Relaxed surfaces of Pd7B4 (C2/c)

Miller indices refer to the conventional cell with roughly a = 22.3 Å, b = 5.4 Å, c = 5.5 Å, beta = 125.2°. A slab's termination, or an adsorbate's site, needn't be the most stable one. Unless it was free, the lattice is the bulk crystal's, which may come from another functional.

A (11-1) slab (24 B and 42 Pd atoms), relaxed in r2SCAN:
66
Lattice="7.733 0 0 1.2145 9.4713 0 0 0 25.478" pbc="T T F"
Pd 6.866 7.268 7.358
Pd 7.137 0.187 7.808
Pd 8.148 4.42 7.785
Pd 1.736 1.63 8.153
B 2.505 8.961 8.244
B 6.373 8.99 8.338
Pd 1.878 6.943 8.41
Pd 4.412 8.161 8.588
B 3.733 6.12 8.785
B 7.601 6.077 8.826
Pd 3.104 4.121 8.913
Pd 4.349 1.286 9.216
Pd 5.596 5.325 9.176
B 1.138 3.278 9.304
B 5.005 3.34 9.272
Pd 6.863 2.477 9.603
B 2.435 0.433 9.686
B 6.301 0.449 9.66
Pd 7.005 7.796 10.035
Pd 1.826 9.056 10.355
Pd 8.288 4.966 10.475
Pd 1.91 2.135 10.904
Pd 3.161 6.232 10.923
Pd 4.474 3.398 11.354
Pd 4.517 8.752 11.407
Pd 5.794 0.603 11.745
B 2.637 7.942 12.034
Pd 5.85 5.925 12.056
B 6.476 7.953 12.064
Pd 8.44 7.103 12.409
Pd 7.14 3.053 12.499
B 3.875 5.059 12.502
B 7.728 5.065 12.519
B 1.326 2.27 12.959
B 5.178 2.277 12.976
Pd 1.914 4.283 12.979
Pd 0.614 0.233 13.069
Pd 3.204 1.411 13.422
B 3.792 8.854 13.414
B 7.632 8.865 13.444
Pd 3.259 6.733 13.733
Pd 4.579 3.938 14.124
Pd 5.751 8.056 14.071
Pd 5.892 1.104 14.556
Pd 7.144 5.201 14.574
Pd 0.766 2.37 15.003
Pd 8.442 7.751 15.123
Pd 3.263 9.011 15.443
B 2.752 6.886 15.818
B 6.618 6.902 15.792
Pd 2.191 4.858 15.875
B 4.048 3.996 16.206
B 7.916 4.058 16.174
Pd 3.458 2.011 16.302
Pd 4.705 6.05 16.262
Pd 5.95 3.214 16.565
B 5.321 1.216 16.693
B 1.452 1.258 16.652
Pd 5.856 8.646 16.89
Pd 7.176 0.392 17.068
B 3.895 7.817 17.14
B 7.763 7.846 17.234
Pd 7.318 5.706 17.325
Pd 0.905 2.916 17.693
Pd 1.916 7.149 17.67
Pd 2.187 0.068 18.12

A (11-1) slab (24 B and 42 Pd atoms), relaxed in r2SCAN with the first 22 atoms held:
66
Lattice="7.733 0 0 1.2145 9.4713 0 0 0 24.9733" pbc="T T F"
Pd 4.523 3.398 10.856
Pd 4.497 8.767 10.971
Pd 5.821 0.571 11.32
Pd 5.854 5.907 11.524
B 2.587 7.926 11.45
B 6.437 7.922 11.466
Pd 8.399 7.128 11.882
B 3.878 5.067 11.958
B 7.732 5.064 11.97
Pd 7.143 3.049 12.07
Pd 1.911 4.286 12.399
B 1.321 2.272 12.499
B 5.176 2.268 12.511
Pd 0.655 0.207 12.587
Pd 3.2 1.428 12.944
B 3.831 8.885 13.003
B 7.682 8.881 13.018
Pd 3.233 6.764 13.149
Pd 5.771 8.04 13.498
Pd 4.531 3.937 13.613
Pd 5.862 1.091 14.118
Pd 7.111 5.177 14.067
Pd 8.166 4.469 7.29
Pd 7.093 0.175 7.378
Pd 1.767 1.617 7.656
B 2.523 8.982 7.743
Pd 1.881 6.984 7.933
B 6.361 9.064 7.903
Pd 4.459 8.209 8.13
B 3.754 6.149 8.267
B 7.64 6.106 8.334
Pd 3.15 4.145 8.398
Pd 5.643 5.394 8.638
Pd 4.383 1.341 8.758
B 1.185 3.296 8.777
B 5.063 3.401 8.773
Pd 6.904 2.529 9.135
B 2.473 0.467 9.227
B 6.347 0.516 9.248
Pd 7.03 7.796 9.387
Pd 1.835 9.108 9.848
Pd 8.322 4.974 9.955
Pd 1.922 2.16 10.413
Pd 3.174 6.239 10.374
Pd 0.736 2.317 14.542
Pd 8.455 7.728 14.639
Pd 3.274 8.988 15
Pd 2.111 4.875 15.113
B 2.712 6.878 15.238
B 6.617 6.891 15.247
B 7.906 4.05 15.67
Pd 4.699 6.1 15.658
B 4.008 4.017 15.766
Pd 3.472 1.971 15.859
Pd 5.952 3.207 16.087
B 1.462 1.247 16.22
B 5.346 1.202 16.249
Pd 5.893 8.617 16.393
Pd 7.206 0.357 16.602
B 3.928 7.781 16.704
Pd 7.282 5.708 16.82
B 7.81 7.806 16.773
Pd 0.995 2.98 17.198
Pd 1.986 7.022 17.154
Pd 3.282 4.494 17.555
Pd 2.197 0.024 17.672

A (100) slab (16 B and 28 Pd atoms), relaxed in r2SCAN with the first 20 atoms held:
44
Lattice="5.4304 0 0 0 5.5054 0 0 0 31.2135" pbc="T T F"
B 4.064 2.214 11.745
B 1.366 4.967 11.745
Pd 4.96 0.413 12.375
Pd 0.47 3.166 12.375
Pd 3.185 2.175 13.654
Pd 2.245 4.928 13.654
B 4.081 0.374 14.283
B 1.349 3.127 14.283
Pd 0.5 1.325 14.971
Pd 4.93 4.078 14.971
Pd 3.147 0.389 16.243
Pd 2.283 3.142 16.243
B 1.346 1.311 16.89
B 4.084 4.064 16.89
Pd 4.942 2.185 17.566
Pd 0.489 4.937 17.566
B 4.084 0.306 18.241
B 1.346 3.058 18.241
Pd 2.283 1.227 18.889
Pd 3.147 3.98 18.889
Pd 0.444 1.118 7.327
Pd 4.986 3.871 7.327
B 4.038 1.999 7.591
B 1.392 4.752 7.591
Pd 3.095 0.277 8.292
Pd 2.335 3.029 8.292
B 1.373 1.315 9.18
B 4.057 4.068 9.18
Pd 4.939 2.188 9.805
Pd 0.491 4.941 9.805
Pd 2.23 1.266 11.058
Pd 3.2 4.018 11.058
Pd 4.946 0.298 20.161
Pd 0.484 3.051 20.161
B 1.343 1.294 20.877
B 4.088 4.047 20.877
Pd 3.247 2.209 21.434
Pd 2.183 4.962 21.434
Pd 0.439 1.259 22.806
Pd 4.991 4.012 22.806
B 4.044 2.275 23.431
B 1.387 5.027 23.431
Pd 3.257 0.413 23.791
Pd 2.173 3.166 23.791

A (011) slab (48 B and 84 Pd atoms), relaxed in r2SCAN:
132
Lattice="7.733 0 0 -1.4905 20.3524 0 0 0 25.7351" pbc="T T F"
Pd 4.529 6.514 7.348
Pd 5.889 3.667 7.369
Pd 4.403 1.397 8.217
Pd 3.12 4.165 8.36
Pd 1.896 7.047 8.442
Pd -0.721 12.571 8.354
B 2.504 2.136 8.528
Pd 0.61 9.874 8.463
B 6.38 2.135 8.634
B 1.261 5.047 8.606
B 5.132 5.065 8.63
B 6.353 10.685 8.562
Pd 0.602 2.993 8.738
B -0.025 7.883 8.689
B 3.86 7.859 8.695
B 2.481 10.738 8.665
Pd 7.128 5.902 8.846
Pd 5.802 8.747 8.849
Pd 4.379 11.532 8.84
Pd 0.619 20.343 8.814
Pd 3.303 14.664 8.973
Pd 1.972 17.518 8.954
Pd 7.204 0.527 9.759
Pd 3.082 9.258 9.935
Pd 1.851 12.308 9.877
Pd 0.519 15.18 9.911
Pd -0.754 18.027 9.946
B 1.381 1.443 10.089
B 5.246 1.429 10.083
Pd 5.747 3.592 10.104
Pd 4.461 6.418 10.1
B 3.848 13.105 10.122
B -0.071 13.192 10.152
B 6.368 16.037 10.186
B 1.212 18.901 10.238
B 5.066 18.857 10.151
B 2.511 16.03 10.256
Pd 3.212 19.766 10.365
Pd 5.72 14.015 10.52
Pd 4.495 16.885 10.472
Pd 3.192 2.4 10.623
Pd 1.848 5.294 10.73
Pd 0.544 8.145 10.737
Pd -0.725 11.011 10.659
Pd 0.509 2.884 11.608
Pd 0.418 20.325 11.585
Pd 4.356 11.626 11.709
Pd 3.081 14.504 11.739
Pd 1.786 17.415 11.676
Pd 6.91 5.783 11.801
Pd 5.614 8.711 11.757
B 3.704 9.568 12.03
B 2.38 12.448 11.993
B 2.39 3.786 12.091
B 6.285 3.786 12.13
B 1.157 6.712 12.12
B 5.037 6.719 12.115
B -0.165 9.552 12.122
B 6.274 12.433 12.052
Pd 5.74 1.645 12.155
Pd 5.58 19.163 12.207
Pd 4.318 4.678 12.333
Pd 1.813 10.469 12.324
Pd 0.451 13.36 12.27
Pd -0.811 16.272 12.27
Pd 3.125 7.582 12.44
Pd 2.906 19.684 13.295
Pd 3.203 2.235 13.403
Pd 4.217 16.796 13.411
Pd 0.45 8.102 13.528
Pd 6.841 10.993 13.466
Pd 5.579 13.905 13.465
B 2.484 0.194 13.62
B 6.364 0.201 13.615
B 1.236 3.127 13.605
B 5.131 3.127 13.644
Pd 1.781 5.268 13.58
B 6.195 17.713 13.613
B -0.244 14.832 13.683
B 3.651 14.817 13.742
B 2.326 17.698 13.705
Pd 0.61 1.13 13.934
Pd 2.95 12.761 13.996
Pd 1.675 15.64 14.026
Pd 0.416 18.554 13.978
Pd 7.012 4.029 14.127
Pd 4.244 9.85 14.059
Pd 5.612 6.94 14.15
Pd 5.673 1.619 15.006
Pd 5.486 19.12 14.998
Pd 4.328 4.513 15.113
Pd -0.978 16.255 15.077
Pd 0.311 13.251 15.215
Pd 1.535 10.38 15.263
Pd 2.818 7.499 15.37
B 4.818 8.365 15.497
B -0.338 11.228 15.549
B 3.519 11.236 15.479
Pd 3.06 0.495 15.635
Pd 1.774 3.321 15.631
B 6.139 5.47 15.646
B 0.964 8.409 15.584
B 6.101 14.073 15.583
B 2.182 14.16 15.613
B 2.275 5.484 15.652
Pd 6.785 9.238 15.789
Pd 5.512 12.085 15.824
Pd 2.949 18.007 15.8
Pd 4.179 14.958 15.858
Pd 0.316 6.386 15.976
Pd 4.058 9.747 16.781
Pd 2.727 12.601 16.762
Pd 0.393 1.011 16.889
Pd 5.411 6.922 16.922
Pd 1.652 15.733 16.895
Pd 0.229 18.518 16.887
Pd 6.919 3.92 16.997
B 2.17 19.406 17.04
B 6.055 19.383 17.046
B 2.389 1.848 17.105
B 6.259 1.866 17.129
B 1.141 4.778 17.101
B 3.549 16.527 17.071
B 5.017 4.776 17.207
B -0.323 16.58 17.173
Pd 5.42 17.391 17.272
Pd 4.134 20.218 17.293
Pd 4.401 2.748 17.375
Pd -0.982 14.695 17.381
Pd 3.117 5.516 17.518
Pd 2.992 0.399 18.387
Pd 1.632 3.246 18.366

A (111) slab (32 B and 56 Pd atoms), relaxed in r2SCAN:
88
Lattice="7.733 0 0 -2.705 11.1749 0 0 0 26.5073" pbc="T T F"
Pd 4.333 2.295 7.278
Pd -0.767 7.302 7.36
Pd 3 5.12 7.67
B -0.109 9.139 7.85
B 3.761 9.061 7.937
Pd -2.109 9.954 7.869
Pd 1.873 8.24 7.99
Pd 7.016 1.592 8.274
B 1.211 0.728 8.369
B 5.046 0.778 8.4
Pd 0.414 11.029 8.401
Pd 5.766 4.444 8.567
B -0.093 3.545 8.73
Pd 1.782 2.671 8.843
B 3.757 3.578 8.762
Pd 4.414 7.315 8.882
B -1.384 6.403 9.049
B 2.419 6.5 9.026
Pd 0.554 5.527 9.264
Pd 3.134 10.359 9.381
Pd -0.766 8.509 9.864
Pd 4.478 2.023 10.001
Pd 0.662 0.159 10.369
Pd 3.176 4.866 10.441
Pd -0.646 2.996 10.785
Pd 1.876 7.738 10.8
B 3.859 6.872 10.95
B -0.043 6.87 10.998
Pd 5.789 5.91 11.102
Pd 0.623 10.629 11.266
B 2.528 9.734 11.409
Pd 4.411 8.791 11.541
B -1.335 9.733 11.529
Pd 2.024 2.337 11.75
B 0.058 1.382 11.949
B 3.903 1.372 11.921
Pd 5.818 0.478 12.074
Pd 0.678 5.198 12.159
B 6.501 4.249 12.347
B 2.622 4.25 12.376
Pd 4.578 3.364 12.537
Pd -0.632 8.08 12.626
Pd 3.232 6.303 12.906
Pd -1.996 10.934 13.13
Pd 1.932 9.135 13.377
Pd -0.591 2.592 13.601
Pd 3.273 0.814 13.881
Pd 5.796 5.531 13.971
B 0.019 4.645 14.131
B 3.873 4.646 14.16
Pd 1.963 3.697 14.348
Pd 4.556 8.416 14.433
B -1.262 7.523 14.586
B 2.583 7.513 14.558
Pd 0.617 6.558 14.758
Pd 5.963 0.103 14.966
B 1.272 10.336 14.978
B 5.142 10.336 15.099
Pd -0.686 9.441 15.241
Pd 4.585 2.984 15.405
B 2.684 2.025 15.51
B 6.515 2.022 15.558
Pd 0.766 1.157 15.707
Pd 3.287 5.898 15.722
Pd -0.535 4.029 16.067
Pd 1.979 8.735 16.138
Pd 5.896 6.871 16.507
Pd 3.407 0.385 16.643
Pd 4.535 9.711 17.126
Pd 2.087 3.367 17.243
B 0.222 2.395 17.481
B 4.025 2.492 17.459
Pd 5.961 1.58 17.625
B -1.116 5.317 17.746
Pd 0.859 6.223 17.664
B 2.735 5.35 17.778
Pd 4.609 4.45 17.94
B 5.328 8.117 18.107
B 1.431 8.166 18.138
Pd -0.478 9.04 18.107
Pd 3.359 7.303 18.234
Pd 0.768 0.655 18.518
Pd 2.045 10.116 18.639
B 3.908 11.008 18.57
B 0.045 10.93 18.657
Pd -0.359 3.775 18.837
Pd 3.408 1.593 19.147
Pd 6.041 6.599 19.229
